Relaxed crystal structures

LiAgMgI4 (I-4), relaxed in r2SCAN+rVV10:
{"group": "I-4", "cell": {"a": 6.29, "c": 12.585}, "sites": [["Li", "2a", 0, 0, 0], ["Ag", "2c", 0, 0.5, 0.25], ["Mg", "2b", 0, 0, 0.5], ["I", "8g", 0.2319, 0.2659, 0.6275]]}

LiAgSO4 (I-4), relaxed in r2SCAN+rVV10:
{"group": "I-4", "cell": {"a": 4.904, "c": 7.07}, "sites": [["Ag", "2a", 0, 0, 0], ["Li", "2c", 0, 0.5, 0.25], ["S", "2b", 0, 0, 0.5], ["O", "8g", 0.1964, 0.149, 0.6216]]}

AgTiI5 (I-4), relaxed in r2SCAN+rVV10:
{"group": "I-4", "cell": {"a": 9.645, "c": 5.664}, "sites": [["Ag", "2a", 0, 0, 0], ["I", "2b", 0, 0, 0.5], ["Ti", "2c", 0, 0.5, 0.25], ["I", "8g", 0.1063, 0.3077, 0.9997]]}

BaAgF5 (I-4m2), relaxed in r2SCAN+rVV10:
{"group": "I-4m2", "cell": {"a": 7.349, "c": 4.861}, "sites": [["Ag", "2a", 0, 0, 0], ["Ba", "2c", 0, 0.5, 0.25], ["F", "2d", 0, 0.5, 0.75], ["F", "8g", 0.1836, 0.1836, 0]]}

AgGeF5 (I-4), relaxed in r2SCAN+rVV10:
{"group": "I-4", "cell": {"a": 7.17, "c": 3.763}, "sites": [["Ge", "2a", 0, 0, 0], ["F", "2b", 0, 0, 0.5], ["Ag", "2c", 0, 0.5, 0.25], ["F", "8g", 0.0999, 0.2251, -0.0183]]}

AgSnF5 (I-4), relaxed in r2SCAN+rVV10:
{"group": "I-4", "cell": {"a": 7.272, "c": 4.085}, "sites": [["Sn", "2a", 0, 0, 0], ["F", "2b", 0, 0, 0.5], ["Ag", "2c", 0, 0.5, 0.25], ["F", "8g", 0.1062, 0.2446, -0.033]]}

AgSiF5 (I-4), relaxed in r2SCAN+rVV10:
{"group": "I-4", "cell": {"a": 7.1, "c": 3.54}, "sites": [["Si", "2a", 0, 0, 0], ["F", "2b", 0, 0, 0.5], ["Ag", "2c", 0, 0.5, 0.25], ["F", "8g", 0.0946, 0.2132, -0.0105]]}

KAgBeF4 (I-4), relaxed in r2SCAN+rVV10:
{"group": "I-4", "cell": {"a": 5.573, "c": 6.538}, "sites": [["Be", "2a", 0, 0, 0], ["K", "2b", 0, 0, 0.5], ["Ag", "2c", 0, 0.5, 0.25], ["F", "8g", 0.1745, 0.1509, 0.1333]]}

AgAsOF4 (I-4), relaxed in r2SCAN+rVV10:
{"group": "I-4", "cell": {"a": 7.309, "c": 3.45}, "sites": [["As", "2a", 0, 0, 0], ["O", "2b", 0, 0, 0.5], ["Ag", "2c", 0, 0.5, 0.25], ["F", "8g", 0.0953, 0.223, -0.0099]]}

AgHfF5 (I-4), relaxed in PBEsol:
{"group": "I-4", "cell": {"a": 8.119, "c": 4.128}, "sites": [["Hf", "2a", 0, 0, 0], ["F", "2b", 0, 0, 0.5], ["Ag", "2c", 0, 0.5, 0.25], ["F", "8g", 0.0215, 0.242, 0.0144]]}

AgSiF5 (I-4), relaxed in r2SCAN:
{"group": "I-4", "cell": {"a": 7.222, "c": 3.551}, "sites": [["Si", "2a", 0, 0, 0], ["F", "2b", 0, 0, 0.5], ["Ag", "2c", 0, 0.5, 0.25], ["F", "8g", 0.0853, 0.2131, -0.0085]]}

LiAgBeF4 (I-4), relaxed in r2SCAN+rVV10:
{"group": "I-4", "cell": {"a": 5.065, "c": 6.384}, "sites": [["Ag", "2a", 0, 0, 0], ["Li", "2c", 0, 0.5, 0.25], ["Be", "2b", 0, 0, 0.5], ["F", "8g", 0.2019, 0.1501, 0.6384]]}
